Relaxed structures: LaGa3

Films of LaGa3 were cut with (001), (010) or (100) faces. Each has the bulk's composition, and bare surfaces. The in-plane lattice was held at the bulk's, and all atoms relaxed.

LaGa3 (C2/m), relaxed in PBEsol:
{"group": "C2/m", "cell": {"a": 11.361, "b": 4.248, "c": 7.192, "beta": 105.65}, "sites": [["Ga", "4i", 0.1012, 0.5, 0.9563], ["Ga", "4i", 0.1074, 0.5, 0.5977], ["Ga", "4i", 0.1867, 0, 0.8009], ["La", "4i", 0.1073, 0, 0.2879]]}

The (001) surface of LaGa3 (C2/m), 13.9 Å film, relaxed in r2SCAN:
16
Lattice="6.144 0.0123 0 -1.4989 4.0091 0 0 0 25.4972" pbc="T T F"
Ga 5.213 1.949 6.362
La 2.226 3.117 7.22
Ga 0.603 0.226 7.74
Ga 4.77 1.783 8.896
Ga 2.427 0.907 9.524
Ga 0.436 2.448 10.599
La 3.45 3.575 11.302
Ga 1.699 0.635 12.012
Ga 3.561 1.331 13.485
La 0.311 2.401 14.196
Ga 3.325 3.528 14.898
Ga 2.833 1.059 15.974
Ga 0.49 0.183 16.601
Ga 4.657 1.741 17.757
La 1.535 2.859 18.278
Ga 0.047 0.018 19.136

The (001) surface of LaGa3 (C2/m), 13.9 Å film, relaxed in PBEsol:
16
Lattice="6.0644 0 0 -1.4874 3.9785 0 0 0 25.4972" pbc="T T F"
Ga 5.071 1.896 6.385
La 2.13 3.064 7.293
Ga 0.542 0.203 7.789
Ga 4.67 1.746 8.925
Ga 2.35 0.879 9.564
Ga 0.386 2.412 10.642
La 3.375 3.529 11.299
Ga 1.645 0.615 12.049
Ga 3.543 1.325 13.448
La 0.326 2.389 14.198
Ga 3.315 3.507 14.855
Ga 2.838 1.061 15.933
Ga 0.518 0.194 16.572
Ga 4.646 1.737 17.708
La 1.571 2.855 18.204
Ga 0.117 0.044 19.112

The (010) surface of LaGa3 (C2/m), 10.6 Å film, relaxed in r2SCAN:
40
Lattice="7.2863 -0.0475 0 -3.1781 11.0717 0 0 0 21.4951" pbc="T T F"
Ga 4.154 1.103 6.382
Ga 0.327 3.619 6.358
Ga 3.781 7.406 6.358
Ga -0.046 9.921 6.382
Ga 6.623 1.216 6.492
La 3.974 4.251 6.492
La 0.135 6.773 6.492
Ga -2.515 9.808 6.492
La 1.786 1.187 8.487
Ga 1.614 4.348 8.531
Ga 2.495 6.676 8.531
La 2.323 9.837 8.487
Ga 5.152 2.057 8.639
Ga -0.964 4.412 8.602
Ga 5.072 6.612 8.602
Ga -1.044 8.968 8.639
Ga 4.07 1.124 10.748
Ga 6.662 1.082 10.748
Ga 0.473 3.451 10.748
La 3.903 4.318 10.748
La 0.205 6.706 10.748
Ga 3.635 7.573 10.748
Ga -2.554 9.942 10.748
Ga 0.038 9.901 10.748
Ga 5.152 2.057 12.856
Ga -0.964 4.412 12.893
Ga 5.072 6.612 12.893
Ga -1.044 8.968 12.856
La 1.786 1.187 13.008
Ga 1.614 4.348 12.964
Ga 2.495 6.676 12.964
La 2.323 9.837 13.008
Ga 6.623 1.216 15.003
La 3.974 4.251 15.003
La 0.135 6.773 15.003
Ga -2.515 9.808 15.003
Ga 4.154 1.103 15.113
Ga 0.327 3.619 15.137
Ga 3.781 7.406 15.137
Ga -0.046 9.921 15.113

The (010) surface of LaGa3 (C2/m), 10.6 Å film, relaxed in PBEsol:
40
Lattice="7.1919 0.0003 0 -3.0652 10.9395 0 0 0 21.4951" pbc="T T F"
Ga 4.065 1.141 6.397
Ga 0.405 3.578 6.376
Ga 3.722 7.362 6.376
Ga 0.061 9.798 6.397
Ga 6.545 1.258 6.523
La 3.963 4.246 6.523
La 0.164 6.694 6.523
Ga -2.419 9.682 6.523
La 1.757 1.172 8.521
La 2.37 9.768 8.521
Ga 5.071 2.08 8.649
Ga 1.663 4.297 8.555
Ga -0.908 4.351 8.612
Ga 2.463 6.642 8.555
Ga 5.034 6.589 8.612
Ga -0.944 8.86 8.649
Ga 6.571 1.123 10.748
Ga 3.976 1.163 10.748
Ga 0.528 3.409 10.748
La 3.902 4.317 10.748
La 0.225 6.623 10.748
Ga 3.598 7.531 10.748
Ga -2.444 9.817 10.748
Ga 0.15 9.776 10.748
Ga 5.071 2.08 12.846
Ga -0.944 8.86 12.846
Ga 1.663 4.297 12.94
Ga -0.908 4.351 12.884
Ga 2.463 6.642 12.94
Ga 5.034 6.589 12.884
La 1.757 1.172 12.974
La 2.37 9.768 12.974
Ga 6.545 1.258 14.973
La 3.963 4.246 14.972
La 0.164 6.694 14.972
Ga -2.419 9.682 14.973
Ga 4.065 1.141 15.099
Ga 0.405 3.578 15.119
Ga 3.722 7.362 15.119
Ga 0.061 9.798 15.099

The (100) surface of LaGa3 (C2/m), 10.9 Å film, relaxed in r2SCAN:
16
Lattice="4.2801 0 0 0 7.2863 0 0 0 22.5551" pbc="T T F"
Ga 2.14 0.274 6.746
Ga 0 1.673 7.078
Ga 0 6.184 7.13
La 2.14 3.942 7.301
Ga 0 2.499 9.547
Ga 0 5.139 9.59
La 2.14 0.213 9.851
Ga 2.14 3.742 10.51
Ga 0 6.172 12.045
La 0 2.415 12.704
Ga 2.14 0.129 13.008
Ga 2.14 4.775 12.965
La 0 5.971 15.254
Ga 2.14 3.73 15.425
Ga 2.14 0.955 15.477
Ga 0 2.353 15.809

The (100) surface of LaGa3 (C2/m), 10.9 Å film, relaxed in PBEsol:
16
Lattice="4.2475 0 0 0 7.1919 0 0 0 22.5551" pbc="T T F"
Ga 2.124 0.263 6.787
Ga 0 1.658 7.097
Ga 0 6.078 7.153
La 2.124 3.879 7.372
Ga 0 2.434 9.563
Ga 0 5.063 9.594
La 2.124 0.196 9.861
Ga 2.124 3.678 10.538
Ga 0 6.108 12.017
La 0 2.398 12.694
Ga 2.124 0.16 12.992
Ga 2.124 4.723 12.961
La 0 5.907 15.183
Ga 2.124 3.708 15.403
Ga 2.124 0.935 15.458
Ga 0 2.33 15.768
